Relaxed structures from a DFT study of P on Ge's site at the perfect screw dislocation in Ge (Fd-3m)

They can include metastable forms and reference structures, such as a clean host or a free molecule. Learned potentials proposed many of the starting structures, and made any amorphous part.

The defect in the dipole's cell (Ge575P, net moment 1 μB), relaxed in r2SCAN:
576
Lattice="21.2816 -19.7002 2.0054 20.7081 19.7002 -2.014 0 0 16.0607" pbc="T T T"
Ge 30.174 10.253 -1.001
Ge 27.846 9.466 -0.758
Ge 13.867 6.906 -0.658
Ge 13.871 9.364 -0.724
Ge 16.189 10.206 -0.583
Ge 23.175 10.286 -0.562
Ge 16.188 12.666 -0.552
Ge 25.488 13.59 -0.605
Ge 18.554 6.138 -0.485
Ge 25.526 6.195 -0.549
Ge 20.868 6.984 -0.473
Ge 20.857 9.443 -0.519
Ge 23.167 12.748 -0.513
Ge 18.502 13.507 -0.473
Ge 23.246 2.892 -0.296
Ge 18.587 3.681 -0.337
Ge 18.478 15.966 -0.339
Ge 20.783 16.822 -0.315
Ge 20.719 19.278 -0.06
Ge 14.19 -0.474 0.05
Ge 16.447 0.38 -0.031
Ge 40.816 0.404 -0.003
Ge 5.838 0.473 0.087
Ge 30.071 0.577 0.279
Ge 25.751 -3.663 0.41
Ge 14.115 -2.939 0.372
Ge 5.715 2.922 0.374
Ge 36.092 3.621 0.371
Ge 33.795 2.718 0.499
Ge 28.069 -2.816 0.555
Ge 8.047 3.672 0.629
Ge 11.827 -6.297 0.747
Ge 11.836 -3.876 0.666
Ge 8.046 6.151 0.733
Ge 30.461 -6.967 0.872
Ge 31.361 6.981 0.883
Ge 10.359 9.422 1.011
Ge 31.36 9.44 0.956
Ge 9.472 -6.986 1.086
Ge 10.36 6.954 1.092
Ge 32.774 -6.162 1.229
Ge 12.695 10.197 1.236
Ge 32.775 -3.679 1.329
Ge 29.007 3.836 1.349
Ge 29.018 6.274 1.251
Ge 26.676 10.29 1.291
Ge 26.676 12.759 1.349
Ge 7.065 -2.774 1.439
Ge 12.754 2.799 1.406
Ge 15.051 6.109 1.4
Ge 17.362 9.402 1.442
Ge 24.349 9.474 1.429
Ge 15.014 13.483 1.442
Ge 22.04 6.168 1.543
Ge 17.371 6.943 1.494
Ge 24.354 7.014 1.464
Ge 19.679 10.244 1.487
Ge 19.669 12.702 1.529
Ge 21.983 13.546 1.519
Ge 4.75 -3.641 1.563
Ge 35.113 -2.945 1.576
Ge 26.714 2.911 1.635
Ge 15.072 3.646 1.553
Ge 10.755 -0.568 1.673
Ge 19.76 2.856 1.706
Ge 22.065 3.708 1.686
Ge 21.95 16.004 1.662
Ge 34.992 -0.5 1.856
Ge 26.632 0.451 1.922
Ge 17.541 -0.454 2.038
Ge 24.373 -0.401 2.002
Ge 2.293 0.438 1.986
Ge 12.971 0.37 1.964
Ge 19.841 0.403 1.986
Ge 37.306 0.373 1.975
Ge 6.973 -0.34 2.118
Ge 20.044 -16.841 2.265
Ge 22.348 -15.984 2.292
Ge 22.236 -3.699 2.305
Ge 17.595 -2.911 2.278
Ge 24.542 -2.845 2.349
Ge 37.26 2.824 2.336
Ge 22.322 -13.526 2.431
Ge 19.956 -7.001 2.439
Ge 22.27 -6.156 2.45
Ge 15.288 -3.756 2.382
Ge 4.545 3.742 2.388
Ge 17.658 -12.766 2.473
Ge 24.636 -12.684 2.51
Ge 17.65 -10.304 2.526
Ge 24.634 -10.223 2.544
Ge 19.967 -9.46 2.482
Ge 15.302 -6.213 2.522
Ge 15.338 -13.613 2.562
Ge 26.956 -6.919 2.621
Ge 10.626 -2.894 2.612
Ge 32.497 3.631 2.621
Ge 12.988 -9.497 2.734
Ge 26.951 -9.378 2.686
Ge 12.99 -7.046 2.741
Ge 29.307 -3.645 2.689
Ge 29.292 -6.122 2.817
Ge 9.201 3.007 2.763
Ge 32.521 6.109 2.821
Ge 30.106 0.663 2.935
Ge 9.104 0.597 3.047
Ge 30.175 10.27 3.022
Ge 33.981 -7.049 3.232
Ge 8.3 -6.129 3.165
P 30.191 3.021 3.244
Ge 11.549 6.116 3.171
Ge 8.316 -3.654 3.284
Ge 31.608 -2.856 3.346
Ge 11.553 3.644 3.316
Ge 27.835 7.03 3.295
Ge 13.864 9.402 3.298
Ge 27.844 9.489 3.28
Ge 13.872 6.935 3.365
Ge 16.19 10.214 3.433
Ge 25.485 13.577 3.398
Ge 18.546 6.13 3.527
Ge 25.516 6.204 3.471
Ge 20.861 6.976 3.538
Ge 20.853 9.436 3.493
Ge 23.171 10.279 3.451
Ge 16.181 12.672 3.463
Ge 23.165 12.738 3.498
Ge 18.496 13.516 3.544
Ge 36.284 -3.759 3.582
Ge 3.546 -2.838 3.632
Ge 16.264 2.818 3.621
Ge 25.521 3.747 3.613
Ge 38.591 -2.912 3.69
Ge 23.222 2.89 3.72
Ge 18.576 3.67 3.674
Ge 18.471 15.976 3.681
Ge 20.777 16.826 3.706
Ge 38.537 -0.454 3.927
Ge 27.966 -0.305 3.882
Ge 3.381 -0.394 3.983
Ge 21.001 -0.424 4.026
Ge 16.309 0.372 3.991
Ge 23.283 0.436 3.997
Ge 33.98 0.374 3.987
Ge 40.838 0.402 3.984
Ge 20.695 19.28 3.983
Ge 13.99 -0.49 4.099
Ge 5.638 0.459 4.069
Ge 23.523 -16.808 4.273
Ge 18.865 -16.028 4.308
Ge 18.762 -3.734 4.303
Ge 21.068 -2.879 4.281
Ge 31.756 -0.528 4.318
Ge 21.151 -12.719 4.449
Ge 18.787 -6.193 4.44
Ge 25.751 -3.627 4.424
Ge 14.114 -2.939 4.386
Ge 5.713 2.922 4.391
Ge 36.04 3.646 4.392
Ge 18.834 -13.568 4.458
Ge 25.808 -13.501 4.521
Ge 21.143 -10.257 4.492
Ge 16.475 -9.496 4.549
Ge 23.462 -9.413 4.536
Ge 16.473 -7.035 4.518
Ge 23.457 -6.949 4.484
Ge 28.073 -2.756 4.541
Ge 33.715 2.793 4.548
Ge 14.157 -12.806 4.622
Ge 25.778 -6.099 4.581
Ge 11.781 -3.688 4.642
Ge 28.129 -12.685 4.695
Ge 14.157 -10.344 4.69
Ge 28.13 -10.227 4.709
Ge 11.783 -6.167 4.749
Ge 7.993 3.86 4.685
Ge 8.002 6.28 4.763
Ge 30.466 -6.981 4.892
Ge 31.357 6.959 4.895
Ge 30.458 -9.443 4.965
Ge 10.364 9.431 5.026
Ge 31.352 9.424 4.969
Ge 9.467 -6.965 5.114
Ge 10.357 6.97 5.1
Ge 32.818 -6.279 5.219
Ge 29.044 6.148 5.233
Ge 32.827 -3.853 5.291
Ge 12.691 10.22 5.279
Ge 26.656 10.316 5.306
Ge 7.076 -2.816 5.421
Ge 28.999 3.661 5.352
Ge 15.05 6.092 5.412
Ge 24.341 9.474 5.446
Ge 26.659 12.772 5.371
Ge 12.765 2.76 5.453
Ge 17.37 6.936 5.511
Ge 24.342 7.015 5.482
Ge 17.363 9.398 5.455
Ge 19.682 10.241 5.5
Ge 19.674 12.702 5.539
Ge 15.015 13.486 5.465
Ge 21.99 13.549 5.531
Ge 4.758 -3.662 5.565
Ge 35.112 -2.935 5.588
Ge 26.668 2.913 5.628
Ge 15.081 3.624 5.573
Ge 22.03 6.171 5.558
Ge 9.073 0.55 5.689
Ge 19.749 2.857 5.72
Ge 22.052 3.714 5.701
Ge 21.963 16.009 5.672
Ge 35.188 -0.475 5.909
Ge 26.814 0.472 5.914
Ge 17.534 -0.457 6.004
Ge 6.857 -0.389 5.982
Ge 24.5 -0.395 6.012
Ge 19.816 0.402 5.974
Ge 37.444 0.377 5.997
Ge 12.855 0.325 6.129
Ge 2.288 0.435 6.054
Ge 20.047 -16.844 6.276
Ge 22.353 -15.994 6.303
Ge 22.245 -3.691 6.324
Ge 17.586 -2.912 6.284
Ge 37.257 2.822 6.333
Ge 22.327 -13.534 6.444
Ge 15.283 -3.762 6.4
Ge 24.557 -2.839 6.377
Ge 4.542 3.74 6.4
Ge 17.656 -12.757 6.49
Ge 24.642 -12.69 6.525
Ge 17.649 -10.297 6.542
Ge 19.967 -9.455 6.5
Ge 19.959 -6.996 6.458
Ge 15.3 -6.22 6.529
Ge 22.275 -6.15 6.467
Ge 15.337 -13.597 6.593
Ge 24.633 -10.231 6.558
Ge 26.951 -6.948 6.629
Ge 9.204 2.874 6.631
Ge 12.977 -9.5 6.717
Ge 26.958 -9.415 6.693
Ge 12.979 -7.039 6.704
Ge 29.274 -3.654 6.679
Ge 32.499 3.639 6.693
Ge 29.273 -6.127 6.822
Ge 10.628 -3.022 6.775
Ge 32.522 6.112 6.838
Ge 31.726 -0.607 6.955
Ge 30.169 10.255 7.032
Ge 10.726 -0.613 7.062
Ge 8.279 -6.125 7.191
Ge 31.625 -3.018 7.225
Ge 11.53 6.11 7.178
Ge 33.972 -7.02 7.294
Ge 8.278 -3.656 7.334
Ge 11.514 3.636 7.3
Ge 27.833 7.014 7.254
Ge 13.871 9.367 7.304
Ge 27.839 9.471 7.257
Ge 30.201 2.869 7.373
Ge 13.867 6.907 7.371
Ge 16.189 10.205 7.446
Ge 25.487 13.59 7.427
Ge 18.553 6.138 7.546
Ge 25.516 6.196 7.477
Ge 20.856 9.443 7.512
Ge 23.173 10.287 7.469
Ge 16.188 12.664 7.475
Ge 23.167 12.748 7.518
Ge 36.278 -3.758 7.593
Ge 3.568 -2.842 7.637
Ge 16.281 2.826 7.649
Ge 25.517 3.743 7.637
Ge 20.867 6.983 7.559
Ge 18.502 13.507 7.557
Ge 38.583 -2.909 7.715
Ge 23.215 2.89 7.729
Ge 18.585 3.681 7.696
Ge 18.478 15.966 7.689
Ge 20.784 16.821 7.714
Ge 33.86 0.329 7.863
Ge 38.531 -0.455 7.995
Ge 3.522 -0.393 8.005
Ge 20.976 -0.424 8.015
Ge 27.85 -0.389 8.038
Ge 16.448 0.38 8.001
Ge 23.275 0.434 7.966
Ge 40.814 0.404 8.027
Ge 20.721 19.276 7.968
Ge 14.19 -0.475 8.081
Ge 5.84 0.471 8.117
Ge 23.516 -16.806 8.298
Ge 18.86 -16.023 8.313
Ge 18.755 -3.727 8.315
Ge 21.061 -2.877 8.292
Ge 30.067 0.548 8.325
Ge 25.75 -3.666 8.443
Ge 14.116 -2.939 8.402
Ge 5.716 2.92 8.403
Ge 36.069 3.624 8.412
Ge 18.838 -13.566 8.468
Ge 25.81 -13.501 8.545
Ge 21.152 -12.722 8.459
Ge 21.142 -10.263 8.505
Ge 23.459 -9.421 8.549
Ge 16.465 -7.031 8.534
Ge 23.45 -6.962 8.5
Ge 18.781 -6.187 8.454
Ge 33.755 2.758 8.54
Ge 14.146 -12.776 8.643
Ge 16.473 -9.491 8.566
Ge 25.77 -6.127 8.594
Ge 28.068 -2.819 8.59
Ge 14.145 -10.308 8.705
Ge 11.837 -3.877 8.696
Ge 8.048 3.671 8.659
Ge 28.123 -12.664 8.762
Ge 28.126 -10.21 8.755
Ge 11.826 -6.298 8.777
Ge 8.046 6.151 8.762
Ge 30.461 -6.968 8.901
Ge 31.352 6.972 8.915
Ge 30.462 -9.436 8.981
Ge 10.359 9.421 9.04
Ge 31.358 9.433 8.985
Ge 9.472 -6.985 9.119
Ge 10.36 6.954 9.122
Ge 32.775 -6.165 9.256
Ge 28.977 3.858 9.325
Ge 28.999 6.277 9.251
Ge 12.696 10.195 9.266
Ge 26.677 10.283 9.318
Ge 32.778 -3.686 9.359
Ge 12.755 2.799 9.438
Ge 15.051 6.11 9.43
Ge 26.676 12.754 9.379
Ge 7.065 -2.773 9.47
Ge 17.372 6.942 9.526
Ge 24.355 7.014 9.497
Ge 17.362 9.401 9.473
Ge 24.349 9.473 9.46
Ge 19.679 10.243 9.519
Ge 15.015 13.478 9.47
Ge 4.751 -3.641 9.595
Ge 35.112 -2.941 9.608
Ge 26.702 2.919 9.634
Ge 15.073 3.647 9.586
Ge 22.041 6.168 9.575
Ge 19.669 12.702 9.56
Ge 21.982 13.546 9.55
Ge 10.755 -0.568 9.704
Ge 19.757 2.856 9.742
Ge 22.061 3.708 9.723
Ge 21.95 16.003 9.693
Ge 34.989 -0.494 9.893
Ge 24.373 -0.4 10.031
Ge 2.294 0.437 10.015
Ge 12.972 0.37 9.995
Ge 19.841 0.403 10.019
Ge 37.306 0.373 10.007
Ge 26.63 0.456 9.951
Ge 17.54 -0.454 10.07
Ge 6.973 -0.341 10.149
Ge 20.033 -16.841 10.291
Ge 22.342 -15.986 10.319
Ge 22.235 -3.701 10.335
Ge 17.595 -2.911 10.309
Ge 15.287 -3.756 10.412
Ge 24.54 -2.846 10.38
Ge 37.258 2.823 10.368
Ge 4.544 3.74 10.415
Ge 22.32 -13.527 10.46
Ge 17.656 -12.766 10.503
Ge 24.635 -12.686 10.54
Ge 19.965 -9.462 10.512
Ge 19.954 -7.002 10.469
Ge 22.268 -6.158 10.48
Ge 15.335 -13.609 10.595
Ge 17.647 -10.305 10.556
Ge 24.633 -10.225 10.574
Ge 15.301 -6.213 10.553
Ge 10.625 -2.895 10.641
Ge 26.95 -9.381 10.716
Ge 26.954 -6.923 10.651
Ge 29.311 -3.654 10.724
Ge 32.549 3.638 10.686
Ge 12.985 -9.498 10.765
Ge 12.989 -7.047 10.771
Ge 29.292 -6.128 10.846
Ge 9.201 3.007 10.793
Ge 32.546 6.107 10.84
Ge 30.096 0.599 10.968
Ge 9.103 0.597 11.078
Ge 30.176 10.266 11.052
Ge 8.299 -6.128 11.196
Ge 11.549 6.116 11.202
Ge 33.981 -7.052 11.262
Ge 8.316 -3.654 11.316
Ge 30.2 3.008 11.254
Ge 11.553 3.644 11.347
Ge 27.845 7.019 11.324
Ge 13.863 9.401 11.329
Ge 27.846 9.479 11.308
Ge 31.621 -2.891 11.389
Ge 13.872 6.935 11.396
Ge 25.486 13.571 11.43
Ge 25.524 6.201 11.501
Ge 20.854 9.435 11.525
Ge 16.19 10.213 11.463
Ge 23.172 10.277 11.483
Ge 16.182 12.67 11.492
Ge 23.165 12.737 11.529
Ge 36.288 -3.767 11.608
Ge 25.543 3.745 11.639
Ge 18.548 6.13 11.559
Ge 20.864 6.976 11.571
Ge 18.496 13.515 11.575
Ge 38.592 -2.915 11.719
Ge 3.546 -2.84 11.663
Ge 16.265 2.819 11.655
Ge 18.579 3.671 11.71
Ge 18.472 15.975 11.711
Ge 20.777 16.826 11.736
Ge 23.239 2.892 11.751
Ge 27.969 -0.344 11.9
Ge 38.542 -0.457 11.956
Ge 3.381 -0.395 12.014
Ge 16.31 0.372 12.022
Ge 23.29 0.438 12.029
Ge 33.973 0.365 12.028
Ge 40.842 0.4 12.012
Ge 20.697 19.279 12.014
Ge 13.99 -0.49 12.13
Ge 21.006 -0.422 12.057
Ge 5.638 0.459 12.099
Ge 23.522 -16.809 12.298
Ge 18.864 -16.029 12.338
Ge 18.764 -3.732 12.334
Ge 21.07 -2.877 12.311
Ge 31.755 -0.567 12.331
Ge 14.113 -2.938 12.417
Ge 5.712 2.922 12.42
Ge 36.075 3.642 12.442
Ge 18.833 -13.569 12.488
Ge 21.149 -12.722 12.479
Ge 21.141 -10.261 12.522
Ge 16.475 -7.03 12.548
Ge 23.452 -6.956 12.514
Ge 18.79 -6.19 12.47
Ge 25.742 -3.643 12.452
Ge 25.807 -13.503 12.55
Ge 16.48 -9.49 12.581
Ge 23.46 -9.418 12.566
Ge 25.772 -6.11 12.611
Ge 28.058 -2.779 12.571
Ge 33.761 2.791 12.593
Ge 14.166 -12.788 12.654
Ge 28.128 -12.687 12.725
Ge 14.165 -10.333 12.721
Ge 28.129 -10.23 12.74
Ge 11.78 -3.688 12.672
Ge 7.991 3.859 12.715
Ge 11.782 -6.167 12.779
Ge 8.001 6.28 12.794
Ge 30.466 -6.986 12.923
Ge 31.364 6.951 12.921
Ge 30.457 -9.447 12.996
Ge 31.359 9.417 12.996
Ge 9.467 -6.968 13.143
Ge 10.355 6.969 13.131
Ge 10.363 9.43 13.058
Ge 32.82 -6.296 13.256
Ge 32.833 -3.876 13.333
Ge 29.047 6.154 13.281
Ge 12.692 10.214 13.313
Ge 26.664 10.303 13.342
Ge 29.045 3.68 13.4
Ge 15.05 6.092 13.443
Ge 26.661 12.763 13.403
Ge 7.073 -2.814 13.45
Ge 12.763 2.76 13.484
Ge 17.37 6.937 13.541
Ge 24.351 7.012 13.513
Ge 17.362 9.399 13.487
Ge 24.345 9.471 13.477
Ge 19.681 10.242 13.531
Ge 15.016 13.48 13.496
Ge 4.757 -3.666 13.596
Ge 35.118 -2.954 13.615
Ge 15.079 3.624 13.604
Ge 22.037 6.17 13.59
Ge 19.673 12.703 13.57
Ge 21.99 13.55 13.561
Ge 9.071 0.55 13.72
Ge 26.717 2.922 13.654
Ge 22.072 3.713 13.736
Ge 21.961 16.01 13.703
Ge 19.762 2.859 13.754
Ge 35.202 -0.498 13.928
Ge 26.838 0.474 13.931
Ge 17.537 -0.456 14.035
Ge 6.855 -0.388 14.014
Ge 24.518 -0.391 14.041
Ge 19.821 0.403 14.006
Ge 37.453 0.371 14.025
Ge 2.289 0.436 14.084
Ge 12.853 0.325 14.159
Ge 20.055 -16.847 14.301
Ge 22.358 -15.994 14.33
Ge 17.588 -2.91 14.315
Ge 15.283 -3.76 14.431
Ge 22.247 -3.689 14.354
Ge 24.56 -2.838 14.405
Ge 37.295 2.817 14.368
Ge 4.542 3.741 14.43
Ge 22.328 -13.535 14.474
Ge 17.66 -12.756 14.522
Ge 19.97 -9.453 14.53
Ge 19.961 -6.994 14.488
Ge 22.277 -6.149 14.497
Ge 15.342 -13.597 14.623
Ge 24.642 -12.691 14.555
Ge 17.653 -10.296 14.573
Ge 24.633 -10.232 14.588
Ge 15.302 -6.218 14.56
Ge 12.981 -9.496 14.748
Ge 26.958 -9.417 14.723
Ge 12.979 -7.036 14.735
Ge 26.95 -6.951 14.659
Ge 29.271 -3.661 14.705
Ge 9.201 2.874 14.661
Ge 32.537 3.634 14.732
Ge 10.626 -3.023 14.805
Ge 29.272 -6.132 14.853
Ge 32.532 6.108 14.867
Ge 31.734 -0.612 14.98
Ge 10.725 -0.613 15.092
Ge 8.279 -6.126 15.22
Ge 11.529 6.11 15.209
Ge 33.974 -7.028 15.331
Ge 31.621 -3.023 15.254
Ge 11.512 3.636 15.33
Ge 27.845 7.007 15.302
Ge 8.275 -3.657 15.362
Ge 30.229 2.894 15.434
Ge 36.281 -3.765 15.624
Ge 38.584 -2.912 15.747
Ge 3.567 -2.842 15.667
Ge 16.282 2.826 15.677
Ge 25.559 3.74 15.667
Ge 33.879 0.307 15.872
Ge 38.535 -0.459 16.027
Ge 3.521 -0.393 16.036
Ge 20.983 -0.421 16.045
Ge 23.286 0.434 15.993
Ge 27.857 -0.386 16.069
Ge 23.517 -16.806 16.328
Ge 18.886 -16.022 16.344
Ge 18.757 -3.725 16.345
Ge 21.064 -2.875 16.322
Ge 18.843 -13.566 16.499
Ge 21.155 -12.72 16.49
Ge 21.145 -10.261 16.535
Ge 23.452 -6.96 16.53
Ge 18.783 -6.185 16.484
Ge 25.81 -13.501 16.576
Ge 16.477 -9.489 16.597
Ge 23.461 -9.419 16.58
Ge 16.468 -7.029 16.564
Ge 25.772 -6.124 16.624
Ge 14.153 -12.773 16.672
Ge 14.15 -10.305 16.734
Ge 28.123 -12.664 16.793
Ge 28.126 -10.21 16.786
Ge 30.462 -9.435 17.013
